Relaxed structures from a DFT study of an adatom of Cl on free-standing monolayer GaS

They can include metastable forms and reference structures, such as a clean host or a free molecule. Learned potentials proposed many of the starting structures, and made any amorphous part.

A slab (ClGa72S72, charge +2, net moment 1 μB), relaxed in r2SCAN+rVV10:
145
Lattice="21.4627 0 0 -10.7314 18.5873 0 0 0 21" pbc="T T F"
S 7.07 14.362 7.09
S 5.24 17.532 7.09
S 8.812 17.481 7.07
S 17.892 2.156 7.222
S 3.524 14.427 7.247
S 10.813 14.417 7.22
S 14.295 2.08 7.297
S 16.096 5.186 7.329
S 7.14 8.241 7.349
S 14.312 8.263 7.339
S 1.768 11.327 7.35
S 5.339 11.307 7.283
S 8.948 11.339 7.294
S 12.539 11.346 7.327
S 1.73 17.559 7.283
S 7.117 2.058 7.408
S 10.707 2.063 7.353
S -1.779 5.142 7.402
S 5.34 5.135 7.408
S 8.927 5.154 7.403
S 12.521 5.169 7.363
S -0.004 8.22 7.402
S 3.557 8.213 7.36
S -3.58 8.253 7.366
S 10.737 8.259 7.359
S -1.806 11.349 7.413
S -5.374 11.36 7.367
S -7.169 14.477 7.401
S -3.614 14.476 7.404
S -0.038 14.457 7.351
S -1.84 17.562 7.358
S 3.539 2.044 7.472
S 1.763 5.084 7.456
S -5.447 17.575 7.455
S -0.039 1.978 7.609
S -9.039 17.567 7.606
Ga 17.738 0.016 8.075
Ga 8.882 15.354 8.073
Ga 5.347 15.48 8.217
Ga 7.127 12.37 8.313
Ga 10.448 18.424 8.331
Ga 3.544 18.574 8.315
Ga 8.928 3.078 8.445
Ga 12.513 3.09 8.398
Ga 16.09 3.11 8.363
Ga 7.129 6.195 8.444
Ga 10.734 6.199 8.42
Ga 14.319 6.209 8.42
Ga 17.877 6.19 8.439
Ga -1.796 9.264 8.444
Ga 1.792 9.268 8.438
Ga 5.345 9.274 8.411
Ga 8.932 9.291 8.396
Ga 12.535 9.296 8.419
Ga 16.089 9.288 8.431
Ga -3.606 12.4 8.443
Ga 0.004 12.395 8.411
Ga 3.578 12.38 8.359
Ga 10.738 12.378 8.36
Ga 14.298 12.387 8.437
Ga -1.808 15.508 8.438
Ga 1.779 15.498 8.359
Ga -0.028 18.578 8.413
Ga 5.35 3.09 8.509
Ga 19.605 3.107 8.506
Ga -0.007 6.167 8.501
Ga 3.559 6.174 8.481
Ga 12.492 15.427 8.503
Ga -5.395 15.501 8.499
Ga -3.604 18.583 8.481
Ga 3.556 0.03 8.61
Ga 1.803 3.066 8.61
Ga 17.814 0.123 10.49
Ga 9.013 15.365 10.488
S 9.482 17.865 10.485
Ga 5.412 15.518 10.661
Ga 12.538 3.085 10.838
Ga 16.114 3.098 10.811
Ga 5.377 9.329 10.85
Ga 8.94 9.316 10.836
Ga 3.615 12.418 10.795
Ga 7.175 12.446 10.76
Ga 10.739 12.405 10.808
Ga 1.83 15.51 10.796
Ga 3.634 18.578 10.761
Ga -1.792 3.105 10.947
Ga 8.958 3.084 10.887
Ga -3.577 6.195 10.877
Ga 0.007 6.19 10.937
Ga 3.591 6.226 10.919
Ga 7.149 6.218 10.886
Ga 10.746 6.206 10.866
Ga 14.328 6.202 10.859
Ga -1.787 9.276 10.888
Ga 1.813 9.3 10.879
Ga 12.533 9.307 10.858
Ga 16.092 9.291 10.87
Ga -3.591 12.402 10.888
Ga 0.03 12.41 10.858
Ga 14.306 12.392 10.875
Ga -8.941 15.486 10.945
Ga -5.368 15.501 10.936
Ga -1.771 15.51 10.879
Ga -3.543 18.584 10.919
Ga 0.036 18.578 10.851
Ga 3.62 0.042 11.04
Ga 1.846 3.115 11.041
Ga 5.388 3.112 10.952
S 3.659 14.505 11.816
S 7.235 14.585 11.754
S 5.516 17.562 11.757
S 14.343 2.037 11.867
S 17.888 1.963 11.877
S 10.765 2.056 11.924
S 16.104 5.134 11.931
S 8.956 5.172 11.913
S 12.536 5.154 11.904
S -3.584 8.26 11.949
S 7.164 8.296 11.926
S 10.731 8.281 11.906
S 14.307 8.261 11.947
S -5.371 11.354 11.946
S -1.771 11.369 11.896
S 1.832 11.393 11.896
S 5.41 11.425 11.879
S 8.936 11.403 11.865
S 12.498 11.379 11.929
S 0.05 14.479 11.896
S 10.644 14.51 11.874
S 1.868 17.56 11.882
S 7.189 2.068 11.989
S -1.809 5.177 11.995
S 1.816 5.216 12.033
S 5.385 5.193 11.989
S 0.014 8.281 11.958
S 3.607 8.307 11.965
S -7.154 14.434 11.992
S -3.553 14.461 11.955
S -5.307 17.553 12.031
S -1.735 17.559 11.967
S 3.63 2.096 12.11
S 0.018 2.26 12.201
S -8.766 17.474 12.202
Ga 10.706 18.574 12.313
Cl 9.504 17.883 13.93

A slab (ClGa72S72, charge +1), relaxed in r2SCAN+rVV10:
145
Lattice="21.4627 0 0 -10.7314 18.5873 0 0 0 21" pbc="T T F"
S 7.069 14.358 7.078
S 5.239 17.531 7.081
S 8.814 17.482 7.065
S 17.892 2.159 7.216
S 3.517 14.422 7.236
S 10.816 14.415 7.213
S 10.702 2.07 7.338
S 14.288 2.085 7.286
S 12.512 5.172 7.331
S 16.095 5.191 7.33
S 7.143 8.233 7.338
S 10.735 8.25 7.331
S 14.313 8.263 7.344
S 1.758 11.325 7.323
S 5.334 11.302 7.281
S 8.949 11.331 7.285
S 12.544 11.342 7.328
S -0.044 14.447 7.323
S 1.724 17.556 7.281
S 7.12 2.062 7.411
S -1.776 5.149 7.402
S 5.345 5.135 7.411
S 8.928 5.155 7.363
S -0.006 8.226 7.388
S 3.554 8.213 7.368
S -3.572 8.261 7.359
S -1.804 11.35 7.36
S -5.363 11.363 7.359
S -7.16 14.475 7.401
S -3.609 14.469 7.387
S -1.841 17.558 7.368
S 3.543 2.045 7.48
S 1.764 5.088 7.465
S -5.443 17.572 7.465
S -0.036 1.978 7.619
S -9.036 17.568 7.618
Ga 17.734 0.018 8.063
Ga 8.882 15.35 8.061
Ga 5.338 15.473 8.204
Ga 7.127 12.361 8.3
Ga 10.446 18.422 8.332
Ga 3.537 18.579 8.302
Ga 10.7 0.004 8.407
Ga 8.934 3.099 8.448
Ga 12.502 3.105 8.391
Ga 16.082 3.114 8.353
Ga 7.15 6.187 8.448
Ga 10.726 6.193 8.419
Ga 14.299 6.202 8.414
Ga 17.878 6.205 8.436
Ga -5.365 9.294 8.429
Ga -1.79 9.29 8.446
Ga 1.781 9.28 8.438
Ga 5.353 9.264 8.407
Ga 8.939 9.275 8.39
Ga 12.521 9.282 8.412
Ga -3.581 12.392 8.445
Ga -0.01 12.386 8.412
Ga 3.557 12.37 8.35
Ga 10.738 12.37 8.351
Ga 14.312 12.38 8.434
Ga -1.804 15.49 8.438
Ga 1.76 15.484 8.35
Ga 7.133 0.003 8.486
Ga 5.36 3.095 8.517
Ga 19.604 3.117 8.501
Ga -0.006 6.187 8.503
Ga 3.568 6.175 8.487
Ga 12.5 15.42 8.499
Ga -5.376 15.489 8.501
Ga 3.565 0.032 8.617
Ga 1.809 3.071 8.617
Ga 17.806 0.126 10.476
Ga 9.011 15.36 10.474
S 9.473 17.859 10.48
Ga 5.404 15.511 10.646
Ga 7.175 12.437 10.746
Ga 3.627 18.583 10.748
Ga 10.765 0.005 10.845
Ga 12.528 3.099 10.828
Ga 16.105 3.101 10.8
Ga 5.386 9.32 10.845
Ga 8.948 9.3 10.827
Ga 0.016 12.4 10.85
Ga 3.595 12.408 10.786
Ga 10.738 12.398 10.798
Ga 1.812 15.496 10.786
Ga 7.194 0.004 10.923
Ga -1.797 3.115 10.94
Ga 8.964 3.105 10.886
Ga -3.577 6.209 10.874
Ga 0.007 6.21 10.939
Ga 3.599 6.229 10.924
Ga 7.17 6.211 10.886
Ga 10.739 6.201 10.858
Ga 14.308 6.195 10.852
Ga -5.363 9.295 10.868
Ga -1.782 9.301 10.884
Ga 1.802 9.312 10.876
Ga 12.519 9.295 10.851
Ga -7.144 12.385 10.872
Ga -3.567 12.393 10.884
Ga -8.933 15.474 10.938
Ga -5.35 15.488 10.937
Ga -1.766 15.491 10.876
Ga 3.631 0.043 11.046
Ga 1.854 3.124 11.045
Ga 5.397 3.116 10.959
S 7.233 14.583 11.737
S 5.514 17.559 11.738
S 3.656 14.502 11.803
S 14.338 2.039 11.855
S 17.886 1.964 11.864
S 10.767 2.062 11.931
S 16.101 5.137 11.916
S 12.53 5.155 11.923
S 7.169 8.294 11.93
S 10.729 8.275 11.922
S 14.306 8.26 11.931
S -1.767 11.371 11.946
S 1.826 11.396 11.913
S 5.407 11.425 11.862
S 8.935 11.398 11.854
S 12.499 11.376 11.915
S 0.051 14.471 11.912
S 10.643 14.508 11.861
S 1.866 17.557 11.862
S 7.196 2.072 11.996
S -1.81 5.182 11.993
S 1.815 5.222 12.034
S 5.392 5.196 11.996
S 8.962 5.175 11.952
S -3.579 8.267 11.952
S 0.012 8.29 11.973
S 3.606 8.313 11.957
S -5.362 11.355 11.951
S -7.15 14.43 11.99
S -3.547 14.452 11.973
S -5.301 17.548 12.033
S -1.73 17.554 11.956
S 3.632 2.097 12.117
S 0.016 2.259 12.188
S -8.766 17.471 12.191
Ga 10.712 18.575 12.293
Cl 9.529 17.892 13.935

A slab (ClGa72S72, net moment 1 μB), relaxed in r2SCAN+rVV10:
145
Lattice="21.4627 0 0 -10.7314 18.5873 0 0 0 21" pbc="T T F"
S 0.002 2.082 6.834
S 3.578 2.065 6.819
S 7.153 2.067 6.817
S 10.73 2.066 6.811
S 14.309 2.069 6.808
S 17.887 2.067 6.806
S -1.79 5.163 6.816
S 1.792 5.161 6.821
S 5.367 5.162 6.817
S 8.943 5.164 6.813
S 12.518 5.165 6.809
S 16.096 5.163 6.808
S -3.577 8.264 6.805
S 0.001 8.259 6.81
S 3.578 8.262 6.808
S 7.155 8.261 6.812
S 10.731 8.261 6.811
S 14.308 8.262 6.809
S -5.365 11.36 6.809
S -1.789 11.36 6.812
S 1.788 11.359 6.811
S 5.365 11.358 6.806
S 8.946 11.358 6.814
S 12.519 11.359 6.815
S -7.157 14.457 6.827
S -3.579 14.459 6.814
S -0.001 14.457 6.812
S 3.579 14.457 6.808
S 7.159 14.455 6.819
S 10.733 14.457 6.817
S -8.93 17.548 6.842
S 8.931 17.547 6.831
S -5.366 17.558 6.825
S -1.788 17.554 6.81
S 1.786 17.554 6.805
S 5.366 17.558 6.817
Ga -0.003 0.003 7.908
Ga 3.585 0.006 7.904
Ga 7.161 0.002 7.89
Ga 10.731 -0.001 7.884
Ga 14.302 0.003 7.882
Ga 17.88 0.009 7.889
Ga 1.798 3.102 7.899
Ga 5.367 3.099 7.894
Ga 8.944 3.1 7.888
Ga 12.519 3.1 7.883
Ga 16.097 3.099 7.883
Ga 19.666 3.103 7.892
Ga -3.582 6.202 7.882
Ga 0.001 6.197 7.889
Ga 3.582 6.201 7.888
Ga 7.156 6.197 7.889
Ga 10.731 6.196 7.886
Ga 14.307 6.197 7.883
Ga -5.365 9.295 7.883
Ga -1.789 9.294 7.884
Ga 1.789 9.294 7.885
Ga 5.365 9.294 7.884
Ga 8.944 9.292 7.887
Ga 12.519 9.292 7.886
Ga -7.152 12.385 7.889
Ga -3.577 12.392 7.887
Ga 0 12.392 7.886
Ga 3.578 12.392 7.884
Ga 7.153 12.384 7.885
Ga 10.732 12.391 7.891
Ga -5.365 15.49 7.896
Ga -1.788 15.49 7.888
Ga 1.79 15.49 7.884
Ga 5.365 15.489 7.887
Ga 8.945 15.482 7.898
Ga 12.517 15.482 7.903
Ga 3.585 0.032 10.34
Ga 7.164 0 10.325
Ga 10.732 -0.001 10.322
Ga 14.3 0 10.317
Ga 17.882 0.028 10.324
Ga 1.823 3.091 10.334
Ga 5.375 3.103 10.333
Ga 8.946 3.1 10.325
Ga 12.518 3.1 10.32
Ga 16.089 3.103 10.323
Ga 19.641 3.09 10.327
Ga -3.582 6.204 10.317
Ga 0 6.194 10.324
Ga 3.581 6.204 10.323
Ga 7.157 6.198 10.326
Ga 10.731 6.196 10.324
Ga 14.306 6.197 10.32
Ga -5.364 9.294 10.321
Ga -1.788 9.293 10.322
Ga 1.789 9.294 10.323
Ga 5.364 9.295 10.322
Ga 8.943 9.291 10.324
Ga 12.52 9.291 10.323
Ga -7.149 12.384 10.325
Ga -3.576 12.391 10.325
Ga 0.001 12.391 10.323
Ga 3.578 12.392 10.322
Ga 7.15 12.384 10.32
Ga 10.732 12.383 10.33
Ga -5.366 15.491 10.331
Ga -1.788 15.489 10.326
Ga 1.79 15.489 10.322
Ga 5.368 15.49 10.322
Ga 8.969 15.468 10.333
Ga 12.499 15.468 10.339
S 3.591 2.076 11.434
S 7.161 2.067 11.401
S 10.733 2.065 11.396
S 14.304 2.066 11.393
S 17.872 2.071 11.421
S -1.8 5.171 11.387
S 1.799 5.171 11.392
S 5.368 5.169 11.401
S 8.945 5.165 11.4
S 12.52 5.164 11.396
S 16.094 5.167 11.393
S -3.578 8.264 11.396
S 0 8.26 11.396
S 3.578 8.265 11.399
S 7.153 8.262 11.398
S 10.732 8.26 11.399
S 14.31 8.261 11.395
S -5.362 11.354 11.399
S -1.787 11.358 11.396
S 1.789 11.359 11.395
S 5.363 11.356 11.397
S 8.941 11.354 11.398
S 12.522 11.354 11.399
S -7.152 14.443 11.396
S 7.154 14.444 11.388
S 10.732 14.441 11.433
S -3.575 14.456 11.4
S 0.002 14.456 11.396
S 3.579 14.457 11.395
S -5.352 17.561 11.396
S -1.783 17.554 11.4
S 1.786 17.554 11.396
S 5.356 17.561 11.384
S -0.001 2.22 11.48
S -8.807 17.477 11.496
S 8.81 17.479 11.486
Ga 0.002 0.002 12.042
Cl 21.451 0.003 14.195

A slab (ClGa72S72, net moment 1 μB), relaxed in r2SCAN+rVV10:
145
Lattice="21.4627 0 0 -10.7314 18.5873 0 0 0 21" pbc="T T F"
S -0.006 2.078 6.844
S 3.57 2.061 6.822
S 7.147 2.063 6.814
S 10.725 2.061 6.811
S 14.303 2.063 6.815
S 17.879 2.061 6.824
S -1.798 5.158 6.826
S 1.785 5.158 6.826
S 5.36 5.158 6.815
S 8.937 5.16 6.809
S 12.513 5.16 6.81
S 16.089 5.158 6.815
S -3.584 8.259 6.808
S -0.006 8.255 6.814
S 3.571 8.259 6.808
S 7.148 8.257 6.811
S 10.725 8.257 6.81
S 14.302 8.257 6.811
S -5.371 11.355 6.808
S -1.795 11.355 6.812
S 1.782 11.355 6.813
S 5.358 11.355 6.809
S 8.938 11.355 6.815
S 12.511 11.355 6.815
S -7.163 14.452 6.825
S -3.586 14.454 6.814
S -0.006 14.453 6.813
S 3.573 14.455 6.815
S 7.151 14.453 6.83
S 10.724 14.454 6.824
S -8.935 17.543 6.844
S 8.923 17.543 6.849
S -5.372 17.554 6.826
S -1.794 17.55 6.808
S 1.781 17.55 6.809
S 5.361 17.554 6.83
Ga 3.579 0.003 7.905
Ga 14.294 -0.002 7.89
Ga 17.872 0.003 7.909
Ga 1.792 3.099 7.905
Ga 5.361 3.095 7.892
Ga 8.938 3.096 7.886
Ga 12.512 3.096 7.886
Ga 16.088 3.095 7.893
Ga 19.658 3.099 7.906
Ga -0.007 6.194 7.895
Ga 3.576 6.198 7.889
Ga 7.15 6.192 7.886
Ga 10.725 6.192 7.884
Ga 14.299 6.192 7.886
Ga 17.873 6.198 7.889
Ga -1.796 9.29 7.886
Ga 1.782 9.29 7.887
Ga 5.358 9.291 7.884
Ga 8.937 9.288 7.886
Ga 12.512 9.288 7.886
Ga 16.091 9.29 7.884
Ga -3.584 12.388 7.886
Ga -0.007 12.388 7.886
Ga 3.571 12.388 7.888
Ga 7.146 12.38 7.89
Ga 10.724 12.385 7.893
Ga 14.304 12.38 7.888
Ga -5.371 15.485 7.895
Ga -1.795 15.486 7.887
Ga 1.782 15.486 7.888
Ga 5.357 15.485 7.898
Ga 8.938 15.476 7.909
Ga 12.513 15.475 7.906
Ga -3.575 18.585 7.888
Ga -0.006 18.583 7.885
Ga 10.727 18.585 7.917
Ga 3.581 0.027 10.339
Ga 17.869 0.028 10.343
Ga 1.814 3.088 10.339
Ga 5.369 3.1 10.332
Ga 8.939 3.096 10.323
Ga 12.51 3.096 10.323
Ga 16.079 3.1 10.333
Ga 19.635 3.088 10.34
Ga -0.007 6.191 10.331
Ga 3.576 6.201 10.324
Ga 7.151 6.193 10.323
Ga 10.725 6.192 10.322
Ga 14.298 6.194 10.323
Ga 17.874 6.201 10.324
Ga -1.795 9.29 10.324
Ga 1.782 9.29 10.324
Ga 5.358 9.29 10.322
Ga 8.937 9.286 10.323
Ga 12.513 9.286 10.323
Ga 16.091 9.29 10.321
Ga -3.584 12.388 10.324
Ga -0.007 12.388 10.323
Ga 3.57 12.388 10.326
Ga 7.143 12.378 10.326
Ga 10.724 12.375 10.333
Ga 14.307 12.379 10.324
Ga -5.373 15.486 10.331
Ga -1.795 15.486 10.324
Ga 1.782 15.485 10.326
Ga 5.359 15.486 10.334
Ga 8.958 15.461 10.343
Ga 12.492 15.46 10.339
Ga -3.573 18.584 10.324
Ga -0.007 18.582 10.322
Ga 3.56 18.584 10.326
S 3.586 2.071 11.433
S 7.155 2.062 11.4
S 10.724 2.061 11.396
S 14.294 2.063 11.402
S 17.863 2.072 11.434
S -1.807 5.17 11.396
S 1.794 5.169 11.396
S 5.363 5.165 11.4
S 8.938 5.16 11.398
S 12.511 5.161 11.398
S 16.086 5.166 11.4
S -3.586 8.262 11.4
S -0.007 8.259 11.399
S 3.572 8.262 11.4
S 7.147 8.257 11.396
S 10.725 8.255 11.398
S 14.302 8.258 11.396
S 8.933 11.348 11.402
S 12.516 11.348 11.4
S -5.369 11.351 11.4
S -1.795 11.355 11.397
S 1.781 11.355 11.397
S 5.355 11.351 11.401
S -7.158 14.438 11.396
S 7.145 14.437 11.398
S 10.726 14.434 11.434
S -3.582 14.452 11.399
S -0.007 14.452 11.397
S 3.568 14.452 11.402
S -1.79 17.55 11.4
S 1.776 17.55 11.401
S -5.358 17.556 11.396
S 5.344 17.556 11.398
S -0.007 2.217 11.486
S -8.815 17.473 11.486
S 8.8 17.472 11.496
Ga 10.725 18.584 12.038
Cl 0.003 0.002 14.192

A slab (ClGa72S72, charge +1), relaxed in HSE06:
145
Lattice="21.5908 0 0 -10.7954 18.6982 0 0 0 21" pbc="T T F"
S 7.113 14.447 7.032
S 5.273 17.636 7.031
S 8.867 17.586 7.028
S 14.37 2.096 7.223
S 17.993 2.169 7.154
S 5.366 11.374 7.219
S 8.999 11.398 7.223
S 3.54 14.51 7.177
S 10.874 14.499 7.154
S 1.737 17.659 7.219
S 7.162 2.073 7.331
S 10.766 2.081 7.267
S -1.792 5.176 7.332
S 5.376 5.167 7.331
S 8.98 5.185 7.288
S 12.585 5.201 7.262
S 16.187 5.219 7.263
S -3.598 8.308 7.288
S -0.009 8.276 7.314
S 3.574 8.265 7.295
S 7.184 8.284 7.267
S 10.796 8.299 7.262
S 14.395 8.311 7.274
S -5.4 11.429 7.288
S -1.817 11.417 7.289
S 1.769 11.395 7.256
S 12.613 11.41 7.263
S -0.043 14.533 7.256
S -7.209 14.559 7.332
S -3.633 14.553 7.314
S -1.851 17.661 7.295
S 3.559 2.056 7.401
S 1.771 5.118 7.386
S -5.478 17.674 7.386
S -0.045 1.98 7.563
S -9.104 17.671 7.563
Ga 17.839 0.022 8.005
Ga 8.938 15.439 8.005
Ga 5.367 15.564 8.145
Ga 7.169 12.431 8.236
Ga 3.555 18.692 8.236
Ga 10.762 0.003 8.33
Ga 12.572 3.123 8.316
Ga 16.172 3.132 8.282
Ga 10.787 6.228 8.339
Ga 14.381 6.238 8.337
Ga 5.383 9.319 8.33
Ga 8.99 9.327 8.316
Ga 12.592 9.336 8.336
Ga 3.577 12.443 8.28
Ga 10.798 12.441 8.281
Ga -0.013 12.459 8.334
Ga 1.769 15.575 8.28
Ga 10.507 18.532 8.289
Ga 7.172 0.001 8.399
Ga 5.39 3.112 8.427
Ga 8.984 3.116 8.363
Ga 19.715 3.134 8.429
Ga -0.009 6.223 8.419
Ga 3.587 6.211 8.4
Ga 7.19 6.223 8.363
Ga 17.981 6.241 8.358
Ga -1.804 9.344 8.364
Ga 1.789 9.334 8.357
Ga 16.19 9.348 8.35
Ga -3.606 12.464 8.364
Ga 14.395 12.453 8.358
Ga 12.571 15.508 8.429
Ga -5.411 15.58 8.419
Ga -1.818 15.581 8.357
Ga 3.586 0.031 8.532
Ga 1.819 3.091 8.533
Ga 17.904 0.134 10.439
Ga 9.068 15.439 10.439
S 9.526 17.966 10.452
Ga 5.433 15.603 10.61
Ga 3.614 12.482 10.74
Ga 7.215 12.504 10.705
Ga 1.821 15.588 10.74
Ga 3.64 18.695 10.705
Ga 10.824 0.004 10.791
Ga 9.014 3.122 10.826
Ga 12.597 3.118 10.777
Ga 16.192 3.122 10.753
Ga -3.602 6.246 10.82
Ga 7.211 6.246 10.826
Ga 10.799 6.235 10.803
Ga 14.389 6.232 10.799
Ga -5.398 9.35 10.813
Ga 12.591 9.346 10.799
Ga -1.795 9.357 10.827
Ga 1.81 9.367 10.82
Ga 5.415 9.372 10.791
Ga 8.998 9.351 10.777
Ga -7.188 12.456 10.82
Ga -3.59 12.466 10.827
Ga 0.013 12.474 10.796
Ga 10.8 12.463 10.753
Ga -1.779 15.583 10.82
Ga 7.234 0.003 10.861
Ga 5.429 3.135 10.893
Ga 19.777 3.135 10.891
Ga 0.005 6.248 10.879
Ga 3.619 6.264 10.861
Ga -5.382 15.579 10.879
Ga 12.603 15.561 10.891
Ga 3.656 0.043 10.983
Ga 1.864 3.146 10.983
S 7.273 14.66 11.689
S 5.536 17.668 11.689
S 17.984 1.986 11.814
S 14.416 2.054 11.802
S 5.434 11.486 11.808
S 8.986 11.458 11.802
S 3.672 14.586 11.753
S 10.712 14.582 11.814
S 1.868 17.662 11.808
S 7.235 2.083 11.925
S 10.823 2.074 11.868
S -1.821 5.215 11.929
S 5.421 5.225 11.925
S 9.011 5.203 11.885
S 12.6 5.185 11.862
S 16.193 5.171 11.856
S -3.602 8.316 11.888
S 0.009 8.339 11.906
S 7.208 8.337 11.868
S 10.79 8.32 11.862
S 14.389 8.308 11.87
S 3.623 8.357 11.89
S -5.395 11.421 11.888
S -1.781 11.438 11.881
S 12.574 11.439 11.856
S 1.832 11.461 11.852
S -7.19 14.514 11.928
S -3.57 14.538 11.906
S 0.045 14.555 11.852
S -1.747 17.658 11.89
S 3.654 2.11 12.042
S 1.825 5.254 11.964
S -5.334 17.652 11.964
S 0.019 2.276 12.122
S -8.815 17.577 12.122
Ga 10.789 18.695 12.257
Cl 9.686 18.058 13.972

A slab (ClGa72S72, charge -1), relaxed in r2SCAN+rVV10:
145
Lattice="21.4627 0 0 -10.7314 18.5873 0 0 0 21" pbc="T T F"
S 0 2.038 6.811
S 3.566 2.06 6.849
S 7.15 2.068 6.827
S 10.732 2.066 6.828
S 14.314 2.067 6.828
S -1.791 5.16 6.843
S 1.791 5.16 6.843
S 5.365 5.158 6.827
S 8.943 5.163 6.826
S 12.52 5.163 6.826
S 16.098 5.158 6.828
S -3.577 8.262 6.822
S 0 8.263 6.822
S 3.577 8.262 6.822
S 7.154 8.261 6.828
S 10.731 8.261 6.826
S 14.309 8.261 6.827
S -5.365 11.359 6.82
S -1.788 11.359 6.825
S 1.789 11.359 6.826
S 5.365 11.359 6.821
S 8.947 11.362 6.826
S 12.516 11.362 6.826
S -7.158 14.456 6.84
S -3.575 14.456 6.82
S 0.001 14.457 6.825
S 3.576 14.456 6.821
S 7.159 14.456 6.841
S 10.732 14.47 6.848
S -8.967 17.57 6.808
S -5.367 17.559 6.84
S -1.787 17.555 6.821
S 1.788 17.555 6.822
S 5.368 17.559 6.842
S 8.967 17.569 6.809
S 17.897 2.059 6.851
Ga 7.15 -0.001 7.898
Ga 14.313 -0.001 7.899
Ga -1.725 3.059 7.887
Ga 1.726 3.059 7.887
Ga 5.347 3.088 7.904
Ga 8.937 3.095 7.899
Ga 12.526 3.095 7.899
Ga 16.116 3.087 7.905
Ga -3.574 6.193 7.9
Ga 0 6.192 7.9
Ga 3.574 6.193 7.9
Ga 7.149 6.192 7.899
Ga 10.732 6.196 7.899
Ga 14.314 6.192 7.899
Ga -5.362 9.296 7.896
Ga -1.787 9.291 7.897
Ga 1.788 9.291 7.897
Ga 5.362 9.296 7.897
Ga 8.943 9.301 7.898
Ga 12.52 9.3 7.898
Ga -7.156 12.396 7.897
Ga -3.579 12.394 7.896
Ga 0 12.392 7.897
Ga 3.58 12.395 7.897
Ga 7.156 12.396 7.898
Ga 10.732 12.413 7.903
Ga -5.369 15.492 7.897
Ga -1.792 15.49 7.896
Ga 1.792 15.49 7.897
Ga 5.37 15.492 7.899
Ga -8.945 15.564 7.884
Ga 8.946 15.564 7.885
Ga -7.22 18.553 7.885
Ga 0 18.583 7.896
Ga 7.22 18.552 7.886
Ga 0 0 8.37
Ga 3.544 0.01 10.328
Ga 7.156 -0.001 10.331
Ga 14.308 -0.001 10.332
Ga 17.92 0.01 10.33
Ga 1.78 3.065 10.33
Ga 5.36 3.095 10.34
Ga 8.939 3.096 10.336
Ga 12.524 3.096 10.336
Ga 16.103 3.095 10.341
Ga 19.683 3.065 10.331
Ga -3.577 6.198 10.333
Ga 0 6.191 10.335
Ga 3.577 6.198 10.332
Ga 7.151 6.194 10.336
Ga 10.731 6.196 10.335
Ga 14.312 6.194 10.336
Ga -5.361 9.296 10.333
Ga -1.787 9.291 10.335
Ga 1.787 9.291 10.335
Ga 5.362 9.296 10.334
Ga 8.943 9.298 10.335
Ga 12.52 9.298 10.335
Ga -7.153 12.391 10.33
Ga -3.579 12.395 10.334
Ga 0 12.392 10.334
Ga 3.579 12.395 10.335
Ga 7.153 12.391 10.331
Ga 10.732 12.398 10.339
Ga -5.37 15.492 10.332
Ga -1.792 15.49 10.334
Ga 1.792 15.49 10.335
Ga 5.371 15.492 10.334
Ga 8.968 15.515 10.329
Ga 12.495 15.515 10.328
Ga 0 18.583 10.333
S 3.578 2.066 11.422
S 7.156 2.065 11.412
S 10.731 2.064 11.406
S 14.307 2.065 11.413
S 17.886 2.066 11.423
S -1.798 5.166 11.395
S 1.798 5.166 11.394
S 5.367 5.165 11.413
S 8.944 5.164 11.409
S 12.519 5.164 11.409
S 16.096 5.165 11.413
S -3.578 8.265 11.41
S 0 8.263 11.412
S 3.578 8.265 11.411
S 7.153 8.262 11.405
S 10.732 8.261 11.408
S 14.31 8.262 11.405
S -5.363 11.358 11.409
S -1.788 11.36 11.405
S 1.789 11.36 11.406
S 5.364 11.358 11.41
S 8.942 11.358 11.412
S 12.521 11.358 11.411
S -7.157 14.448 11.391
S 7.158 14.448 11.392
S -3.576 14.457 11.409
S 0 14.457 11.405
S 3.577 14.457 11.411
S 10.732 14.457 11.42
S -5.359 17.562 11.392
S -1.786 17.554 11.409
S 1.786 17.554 11.41
S 5.36 17.562 11.393
S 0 2.259 11.598
S -8.776 17.459 11.595
S 8.777 17.458 11.597
Ga 0.001 0.001 12.004
Cl 0.003 0.002 14.192
